Relaxed structures: P63/mmc Ti(0001) on P42/mnm TaO2(100)

4 cells of Ti(0001) on 2 of TaO2(100), with [2-1-10] along [001]; the film is strained by −2.5% and −2.6% in the plane and +1.6% along its normal. The learned potential PET-MAD placed the film on the substrate, for up to three pairs of terminations. DFT then relaxed up to 6 Å on each side of the interface, with the rest of the substrate held and the rest of the film rigid, and the same atoms of each slab alone.

The strained slab of P63/mmc Ti(0001) alone (Ti20), relaxed in r2SCAN+rVV10:
20
Lattice="-5.7068 0 0 -2.8534 -4.948 0 0 0 22.4" pbc="T T F"
Ti -7.12 -4.739 6.59
Ti -4.267 -4.739 6.59
Ti -5.693 -2.264 6.59
Ti -2.84 -2.264 6.59
Ti -7.13 -3.097 8.786
Ti -4.277 -3.097 8.786
Ti -5.704 -0.623 8.786
Ti -2.85 -0.623 8.786
Ti -7.128 -4.745 11.196
Ti -4.275 -4.745 11.196
Ti -5.701 -2.271 11.196
Ti -2.848 -2.271 11.196
Ti -7.132 -3.097 13.588
Ti -4.278 -3.097 13.588
Ti -5.705 -0.623 13.588
Ti -2.852 -0.623 13.588
Ti -7.134 -4.746 15.794
Ti -4.28 -4.746 15.794
Ti -5.707 -2.272 15.794
Ti -2.854 -2.272 15.794
